Relaxed point defects in KAuS4Ba4 (I4/mmm)

Each is one defect in a periodic cell, named by the atoms that it adds and removes. Nearby atoms may have rearranged, and its site needn't be the most stable one. Unless it was free, the lattice is the bulk crystal's, which may come from another functional.

One S vacancy (Au6Ba24K6S23, net moment 0.3 μB), relaxed in r2SCAN:
59
Lattice="9.0944 -4.5472 0 18.1888 4.5472 0 -25.0096 6.8208 16.2148" pbc="T T T"
Au 6.824 -2.287 0.04
Au 11.354 -2.287 0.037
Au 15.928 -2.275 0.017
Au 11.354 2.275 0.014
Au 15.927 2.286 0.038
Au 20.457 2.288 0.044
Ba 6.741 -2.175 3.315
S 4.514 0.007 3.325
S 9.094 -0.023 3.323
S 13.641 -0.001 3.334
Ba 15.834 2.185 3.318
Ba 20.54 2.174 3.319
Ba 6.841 2.27 3.327
Ba 11.346 2.277 3.323
Ba 2.353 2.362 3.318
S 13.673 4.54 3.322
S 9.093 4.571 3.326
Ba -4.544 -0.005 6.512
Ba 4.543 0.006 6.516
S -6.835 2.289 6.469
S -2.261 2.257 6.462
S 2.259 2.258 6.471
S 6.817 2.274 6.487
S 11.371 2.272 6.48
Ba 0 4.548 6.507
Ba 4.547 4.547 6.53
Ba 9.093 4.545 6.51
S 6.834 6.836 6.47
Ba 0 -0.001 6.609
S -4.544 0.002 9.706
Ba -6.815 2.264 9.733
Ba -2.28 2.282 9.724
Ba 2.28 2.283 9.736
S -9.093 4.547 9.71
S -4.552 4.547 9.711
S 0 4.541 9.708
S 4.55 4.544 9.716
S 9.091 4.554 9.713
Ba -2.268 6.818 9.727
Ba 2.27 6.822 9.715
Ba 6.813 6.814 9.734
S -11.373 2.281 12.887
S -6.822 2.272 12.893
Ba -9.093 4.548 12.901
Ba -4.547 4.548 12.895
Ba -0.004 4.542 12.891
Ba -13.638 4.553 12.893
S -11.367 6.82 12.87
S -6.82 6.822 12.895
S -2.267 6.815 12.888
S 2.274 6.82 12.851
Ba -4.539 9.089 12.904
Ba -0.007 9.1 12.899
K 2.272 6.82 16.027
K -20.475 6.829 16.186
K -15.916 6.799 16.201
K -11.369 6.821 16.159
K -6.821 6.842 16.202
K -2.262 6.813 16.184
